Relaxed surfaces of CrNb5Se8 (Pm)

Miller indices refer to the conventional cell with roughly a = 10.1 Å, b = 3.5 Å, c = 10.1 Å, beta = 120.2°. A slab's termination, or an adsorbate's site, needn't be the most stable one. Unless it was free, the lattice is the bulk crystal's, which may come from another functional.

A (001) slab (2 Cr, 10 Nb and 16 Se atoms, net moment 4.2 μB), relaxed in r2SCAN with the first 10 atoms held:
28
Lattice="3.5239 0 0 0 10.1104 0 0 0 30.6367" pbc="T T F"
Nb 1.762 9.598 12.531
Se 1.762 2.008 13.21
Se 0 8.665 14.162
Cr 0 1.036 14.636
Se 0 3.391 16.001
Se 1.762 0.385 16.457
Se 1.762 6.565 16.529
Nb 0 8.42 16.922
Nb 1.762 4.01 17.796
Nb 0 1.757 18.043
Se 0 8.344 7.437
Se 1.762 5.245 7.736
Se 1.762 1.539 7.913
Nb 0 3.369 8.472
Nb 1.762 9.016 9.191
Nb 0 6.6 9.332
Nb 1.762 2.316 10.444
Se 0 0.261 10.691
Se 0 4.19 10.893
Se 1.762 7.274 11.117
Nb 1.762 7.491 18.979
Se 0 5.421 19.338
Se 0 9.362 19.342
Se 1.762 2.376 19.834
Nb 1.762 4.719 21.25
Se 1.762 7.402 21.805
Se 0 3.743 22.885
Cr 0 6.173 22.854
